Relaxed structures: I-42d AgGaS2(103) on I-42m Ag2ZnSnS4(103)

1 cell of AgGaS2(103) on 1 of Ag2ZnSnS4(103), with [010] along [010]; the film is strained by +1.6% and −5.0% in the plane and +2.5% along its normal. The learned potential PET-MAD placed the film on the substrate, for up to three pairs of terminations. DFT then relaxed up to 6 Å on each side of the interface, with the rest of the substrate held and the rest of the film rigid, and the same atoms of each slab alone.

The interface (30 Ag, 16 Ga, 60 S, 7 Sn and 7 Zn atoms), relaxed in r2SCAN+rVV10:
120
Lattice="5.4507 0 0 -2.7253 10.1865 0 0 0 60.48" pbc="T T F"
S 3.985 4.014 7.156
S 4.249 0.047 7.398
Sn -0.408 2.152 8.036
S 1.229 6.18 8.614
Ag 2.396 8.393 8.721
Zn 2.656 4.419 9.005
S 1.512 2.341 9.45
Ag 2.998 0.235 9.611
S -1.293 8.511 10.445
Sn 0.01 6.468 10.648
S 4.012 4.549 10.955
Ag -0.029 2.519 11.475
S 4.125 0.396 11.952
Zn 2.731 8.683 12.295
S 1.397 6.784 12.624
Ag 2.725 4.685 13.107
S 1.328 2.641 13.63
Sn 2.725 0.686 13.92
S -1.397 8.917 14.209
Ag 0 6.873 14.732
S 4.122 4.774 15.215
Zn 0 2.873 15.545
S 4.122 0.973 15.875
Ag 2.725 9.06 16.358
S 1.328 7.016 16.881
Sn 2.725 5.061 17.171
S 1.328 3.105 17.46
Ag 2.725 1.061 17.983
S -1.328 9.149 18.466
Zn 0 7.248 18.796
S -1.328 5.348 19.127
Ag 0 3.249 19.609
S 4.054 1.205 20.132
Sn 2.725 9.436 20.422
S 1.328 7.48 20.711
Ag 2.725 5.436 21.235
S 1.397 3.337 21.717
Zn 2.725 1.437 22.047
S -1.328 9.723 22.378
Ag 0 7.624 22.86
S -1.397 5.58 23.384
Sn 0 3.624 23.673
S 4.032 1.684 23.978
Ag 2.747 9.867 24.509
S 1.42 7.739 24.978
Zn 2.706 5.795 25.286
S 1.387 3.901 25.617
Ag 2.836 1.905 26.234
S -1.367 9.966 26.657
Sn -0.038 7.973 26.883
S -1.462 6.07 27.229
Ag -0.281 3.882 27.551
S 4.171 1.758 28.344
Zn -2.637 10.148 28.602
S 1.383 8.209 28.933
S 1.485 3.969 29.41
Ag 2.787 6.015 29.527
Ga 2.78 2.295 30.037
S 1.52 0.332 30.446
Ga 0.075 8.665 30.81
S -1.186 6.854 31.318
Ag 0.224 4.705 31.394
S 3.993 2.833 31.919
Ag 0.07 0.931 32.472
S 1.479 8.975 32.556
Ga 2.847 7.22 33.08
S 1.639 5.331 33.436
Ga 2.855 3.435 33.784
S 1.506 1.688 34.353
Ag 0.145 9.765 34.531
S -1.44 7.831 34.946
Ag 0.124 5.884 35.382
S 4.206 3.779 35.585
Ga 0.119 2.04 36.113
S 4.382 0.129 36.476
Ga 2.843 8.402 36.826
S 1.48 6.662 37.353
Ag 2.864 4.568 37.561
S 1.29 2.632 37.978
Ag 2.849 0.693 38.405
S -1.245 8.774 38.608
Ga 0.119 7.036 39.136
S -1.068 5.125 39.499
Ga 0.118 3.211 39.849
S 4.205 1.472 40.376
Ag 2.864 9.564 40.584
S 1.29 7.628 41.002
Ag 2.849 5.689 41.428
S 1.48 3.583 41.631
Ga 2.844 1.845 42.159
S -1.068 10.121 42.522
Ga 0.118 8.207 42.872
S -1.246 6.467 43.399
Ag 0.139 4.373 43.607
S 4.016 2.437 44.025
Ag 0.124 0.498 44.451
S 1.48 8.579 44.654
Ga 2.844 6.841 45.182
S 1.657 4.93 45.545
Ga 2.843 3.016 45.895
S 1.48 1.276 46.422
Ag 0.139 9.369 46.63
S -1.435 7.433 47.048
Ag 0.124 5.494 47.474
S 4.206 3.388 47.677
Ga 0.108 1.62 48.181
S 1.616 9.931 48.599
Ga 2.871 8.043 48.936
S 1.447 6.335 49.425
Ag 2.778 4.224 49.607
S 1.319 2.174 50.046
S -1.255 8.42 50.746
Ag 3.029 0.317 50.752
Ga 0.178 6.695 51.307
S -0.995 4.645 51.51
Ga -0.289 2.511 51.564
Ag 2.315 9.011 52.372
Ag 2.72 5.669 52.756
S 4.191 1.126 52.861
S 0.965 7.116 53.333

The strained slab of I-42d AgGaS2(103) alone (16 Ag, 16 Ga and 32 S atoms), relaxed in r2SCAN+rVV10:
64
Lattice="5.4507 0 0 -2.7253 10.1865 0 0 0 38.4" pbc="T T F"
S 1.327 3.885 7.143
S 1.736 0.348 8.085
Ga 2.377 2.539 8.374
Ag 0.417 4.944 9.131
S -1.235 6.961 9.209
Ga -0.172 8.897 9.309
S 4.03 2.941 9.856
Ag 0.26 1.027 10.041
S 1.624 9.103 10.583
Ga 2.871 7.186 11.025
S 1.617 5.34 11.361
Ga 2.873 3.451 11.734
S 1.459 1.722 12.222
Ag 0.108 9.817 12.474
S -1.422 7.842 12.896
Ag 0.134 5.902 13.321
S 4.215 3.796 13.525
Ga 0.128 2.058 14.053
S 4.392 0.147 14.416
Ga 2.853 8.42 14.765
S 1.489 6.68 15.293
Ag 2.873 4.586 15.501
S 1.3 2.65 15.918
Ag 2.859 0.711 16.344
S -1.235 8.792 16.548
Ga 0.128 7.054 17.076
S -1.059 5.143 17.439
Ga 0.127 3.229 17.788
S 4.214 1.49 18.316
Ag 2.873 9.582 18.524
S 1.3 7.646 18.941
Ag 2.859 5.707 19.367
S 1.49 3.601 19.571
Ga 2.854 1.863 20.099
S -1.059 10.139 20.462
Ga 0.127 8.225 20.811
S -1.236 6.485 21.339
Ag 0.148 4.391 21.547
S 4.025 2.455 21.964
Ag 0.133 0.516 22.39
S 1.49 8.597 22.594
Ga 2.854 6.859 23.122
S 1.666 4.948 23.485
Ga 2.852 3.034 23.834
S 1.489 1.294 24.362
Ag 0.148 9.387 24.57
S -1.425 7.451 24.987
Ag 0.133 5.512 25.413
S 4.215 3.406 25.617
Ga 0.118 1.638 26.121
S 1.626 9.949 26.538
Ga 2.88 8.061 26.876
S 1.456 6.352 27.364
Ag 2.787 4.242 27.546
S 1.329 2.192 27.985
Ag 3.039 0.335 28.691
S -1.245 8.438 28.686
Ga 0.187 6.713 29.247
S -0.986 4.663 29.45
Ga -0.28 2.529 29.503
Ag 2.324 9.029 30.311
Ag 2.729 5.687 30.695
S 4.201 1.144 30.801
S 0.975 7.134 31.272

The interface (30 Ag, 16 Ga, 60 S, 7 Sn and 7 Zn atoms), relaxed in r2SCAN+rVV10:
120
Lattice="5.4507 0 0 -2.7253 10.1865 0 0 0 60.48" pbc="T T F"
S 1.032 1.687 6.862
S -1.347 8.091 7.184
Ag 2.618 3.295 7.463
Zn -0.5 10.043 7.707
Ag 0.082 6.879 8.59
S 4.274 4.334 8.742
Sn -0.104 2.15 8.971
S 4.023 0.118 9.193
Ag 3.091 8.366 9.462
S 1.569 6.302 10.359
Zn 2.744 4.3 10.56
S 1.408 2.406 10.874
Ag 2.739 0.291 11.363
S -1.397 8.453 11.908
Sn 0 6.497 12.197
S 4.054 4.542 12.487
Ag 0 2.498 13.01
S 4.122 0.399 13.492
Zn 2.725 8.685 13.823
S 1.397 6.784 14.153
Ag 2.725 4.685 14.636
S 1.328 2.641 15.159
Sn 2.725 0.686 15.448
S -1.397 8.917 15.738
Ag 0 6.873 16.261
S 4.122 4.774 16.744
Zn 0 2.873 17.074
S 4.122 0.973 17.404
Ag 2.725 9.06 17.887
S 1.328 7.016 18.41
Sn 2.725 5.061 18.7
S 1.328 3.105 18.989
Ag 2.725 1.061 19.512
S -1.328 9.149 19.995
Zn 0 7.248 20.325
S -1.328 5.348 20.655
Ag 0 3.249 21.138
S 4.054 1.205 21.661
Sn 2.725 9.436 21.951
S 1.328 7.48 22.24
Ag 2.725 5.436 22.763
S 1.397 3.337 23.246
Zn 2.715 1.422 23.57
S -1.341 9.714 23.907
Ag -0.037 7.599 24.368
S -1.418 5.553 24.962
Sn -0.024 3.583 25.189
S 4.037 1.633 25.483
Ag 2.7 9.771 26.034
S 1.422 7.617 26.462
Zn 2.674 5.703 26.849
S 1.305 3.88 27.18
Ag 2.736 1.869 27.646
S -1.289 9.928 28.07
Sn 0.013 7.993 28.374
S -1.46 6.046 28.866
Ag 0.024 3.958 29.367
S 4.008 2.042 29.754
Ag 0.11 0.113 30.174
S 1.373 8.207 30.392
Ga 2.742 6.432 30.826
S 1.609 4.535 31.21
Ga 2.892 2.637 31.557
S 1.455 0.943 32.122
Ag 0.04 9.027 32.389
S -1.487 7.028 32.667
Ag 0.103 5.099 33.164
S 4.169 3.02 33.403
Ga 0.087 1.282 33.888
S 1.639 9.537 34.253
Ga 2.816 7.616 34.586
S 1.446 5.881 35.13
Ag 2.83 3.787 35.338
S 1.256 1.851 35.756
Ag 0.09 10.098 36.182
S -1.279 7.993 36.385
Ga 0.085 6.254 36.913
S -1.102 4.343 37.276
Ga 0.084 2.43 37.626
S 4.171 0.69 38.153
Ag 2.83 8.783 38.361
S 1.257 6.846 38.779
Ag 2.815 4.908 39.205
S 1.446 2.802 39.408
Ga 2.81 1.064 39.936
S -1.102 9.339 40.299
Ga 0.084 7.426 40.649
S -1.28 5.686 41.176
Ag 0.105 3.592 41.384
S 3.982 1.656 41.802
Ag -2.635 9.903 42.228
S 1.446 7.798 42.431
Ga 2.81 6.059 42.959
S 1.623 4.148 43.322
Ga 2.809 2.235 43.672
S 1.446 0.495 44.199
Ag 0.105 8.588 44.407
S -1.469 6.651 44.825
Ag 0.09 4.713 45.251
S 4.172 2.607 45.454
Ga 0.085 0.869 45.982
S 1.623 9.144 46.345
Ga 2.809 7.231 46.695
S 1.446 5.491 47.222
Ag 2.83 3.397 47.43
S 1.262 1.471 47.842
Ag 0.027 9.677 48.269
S -1.299 7.565 48.522
Ga 0.114 5.836 49.02
S 4.3 3.955 49.39
Ga 0.099 2.102 49.731
S 4.309 0.185 50.144
Ag 2.958 8.279 50.676
S 1.276 6.364 50.889
Ga 2.506 0.389 51.415
S 1.457 2.328 51.527
Ag 3.106 4.389 51.623
Ga -0.37 6.764 52.388
S -1.032 8.947 52.66
S -1.385 5.4 53.623

The strained slab of I-42d AgGaS2(103) alone (16 Ag, 16 Ga and 32 S atoms), relaxed in r2SCAN+rVV10:
64
Lattice="5.4507 0 0 -2.7253 10.1865 0 0 0 38.4" pbc="T T F"
S 3.652 2.173 7.131
S 1.408 8.164 7.606
Ag -0.036 3.633 7.678
Ag 4.991 0.276 8.087
Ga 2.393 6.771 8.891
S 1.679 4.638 8.956
Ga 2.863 2.597 9.154
S 1.425 0.869 9.705
Ag 0.277 8.999 9.705
S -1.448 7.126 10.405
Ag -0.003 5.064 10.859
S 4.136 2.943 11.03
Ga 0.112 1.238 11.525
S 1.581 9.537 11.868
Ga 2.797 7.663 12.281
S 1.447 5.893 12.781
Ag 2.832 3.799 12.989
S 1.258 1.863 13.406
Ag 0.092 10.111 13.832
S -1.277 8.005 14.036
Ga 0.087 6.267 14.563
S -1.1 4.356 14.927
Ga 0.086 2.442 15.276
S 4.173 0.702 15.804
Ag 2.832 8.795 16.012
S 1.258 6.858 16.429
Ag 2.817 4.92 16.855
S 1.448 2.814 17.059
Ga 2.812 1.076 17.586
S -1.1 9.351 17.95
Ga 0.086 7.438 18.299
S -1.278 5.698 18.827
Ag 0.107 3.604 19.035
S 3.984 1.668 19.452
Ag -2.633 9.915 19.878
S 1.448 7.81 20.082
Ga 2.812 6.071 20.609
S 1.625 4.16 20.973
Ga 2.811 2.247 21.322
S 1.448 0.507 21.85
Ag 0.107 8.6 22.058
S -1.467 6.663 22.475
Ag 0.092 4.725 22.901
S 4.174 2.619 23.105
Ga 0.087 0.881 23.632
S 1.625 9.156 23.996
Ga 2.811 7.243 24.345
S 1.448 5.503 24.873
Ag 2.832 3.409 25.081
S 1.264 1.483 25.492
Ag 0.029 9.69 25.919
S -1.297 7.578 26.172
Ga 0.116 5.848 26.67
S 4.302 3.967 27.041
Ga 0.101 2.114 27.381
S 4.311 0.197 27.795
Ag 2.96 8.291 28.326
S 1.278 6.376 28.54
Ga 2.508 0.401 29.066
S 1.459 2.34 29.178
Ag 3.108 4.402 29.273
Ga -0.368 6.776 30.039
S -1.03 8.96 30.31
S -1.383 5.412 31.273

The interface (30 Ag, 16 Ga, 60 S, 7 Sn and 7 Zn atoms), relaxed in r2SCAN+rVV10:
120
Lattice="5.4507 0 0 -2.7253 10.1865 0 0 0 60.48" pbc="T T F"
S 1.032 1.687 7.131
S -1.347 8.091 7.453
Ag 2.618 3.295 7.732
Zn -0.5 10.043 7.976
Ag 0.082 6.879 8.859
S 4.274 4.334 9.01
Sn -0.104 2.15 9.239
S 4.023 0.118 9.462
Ag 3.091 8.366 9.731
S 1.569 6.302 10.628
Zn 2.744 4.3 10.829
S 1.408 2.406 11.143
Ag 2.739 0.291 11.632
S -1.397 8.453 12.177
Sn 0 6.497 12.466
S 4.054 4.542 12.756
Ag 0 2.498 13.279
S 4.122 0.399 13.761
Zn 2.725 8.685 14.092
S 1.397 6.784 14.422
Ag 2.725 4.685 14.904
S 1.328 2.641 15.428
Sn 2.725 0.686 15.717
S -1.397 8.917 16.007
Ag 0 6.873 16.53
S 4.122 4.774 17.012
Zn 0 2.873 17.343
S 4.122 0.973 17.673
Ag 2.725 9.06 18.156
S 1.328 7.016 18.679
Sn 2.725 5.061 18.968
S 1.328 3.105 19.258
Ag 2.725 1.061 19.781
S -1.328 9.149 20.264
Zn 0 7.248 20.594
S -1.328 5.348 20.924
Ag 0 3.249 21.407
S 4.054 1.205 21.93
Sn 2.725 9.436 22.22
S 1.328 7.48 22.509
Ag 2.725 5.436 23.032
S 1.397 3.337 23.515
Zn 2.73 1.439 23.84
S -1.343 9.731 24.188
Ag -0.024 7.626 24.643
S -1.377 5.564 25.175
Sn 0.017 3.592 25.492
S 3.999 1.687 25.77
Ag 2.731 9.906 26.335
S 1.473 7.71 26.713
Zn 2.675 5.693 27.012
S 1.223 4.004 27.527
Ag 2.709 2.1 28.042
S -1.199 9.974 28.389
Sn 0.053 7.925 28.622
S -1.349 5.944 28.98
S 4.599 2.141 29.612
Ga 0.079 0.27 30.16
S 1.62 8.37 30.531
Ga 2.851 6.343 30.882
S 1.391 4.677 31.136
Ag 2.82 2.587 31.278
S 1.378 0.586 32.004
S -1.251 6.731 32.637
Ag 0.103 8.814 32.581
Ga 0.178 4.968 33.042
S 4.373 3.11 33.413
Ga 0.163 1.254 33.812
S 1.569 9.666 34.386
Ag 2.861 7.526 34.612
S 1.304 5.582 34.948
Ag 2.897 3.668 35.401
S 1.528 1.562 35.604
Ga 0.167 10.01 36.132
S -1.02 8.099 36.495
Ga 0.166 6.186 36.845
S 4.253 4.446 37.372
Ag 0.187 2.352 37.58
S 4.064 0.416 37.998
Ag 2.897 8.663 38.424
S 1.528 6.558 38.627
Ga 2.892 4.819 39.155
S 1.705 2.909 39.518
Ga 2.891 0.995 39.868
S -1.198 9.442 40.395
Ag 0.187 7.348 40.603
S -1.387 5.411 41.021
Ag 0.172 3.473 41.447
S 4.254 1.367 41.651
Ga -2.559 9.815 42.178
S 1.705 7.904 42.541
Ga 2.891 5.991 42.891
S 1.527 4.251 43.418
Ag 2.912 2.157 43.626
S 1.338 0.221 44.044
Ag 0.172 8.468 44.47
S -1.197 6.363 44.674
Ga 0.167 4.624 45.201
S 4.43 2.713 45.564
Ga 0.166 0.8 45.914
S 1.527 9.247 46.441
Ag 2.912 7.153 46.649
S 1.338 5.216 47.067
Ag 2.897 3.278 47.493
S 1.528 1.172 47.697
Ga 0.156 9.59 48.201
S -1.062 7.715 48.618
Ga 0.193 5.827 48.956
S 4.22 4.118 49.444
Ag 0.1 2.008 49.626
S 1.367 10.144 50.065
S 1.518 6.204 50.766
Ag 3.077 8.287 50.771
Ga 2.951 4.479 51.327
S 1.778 2.429 51.529
Ga 2.484 0.295 51.583
Ag -0.363 6.794 52.391
Ag 0.043 3.453 52.775
S -1.211 9.096 52.88
S 3.739 4.9 53.352
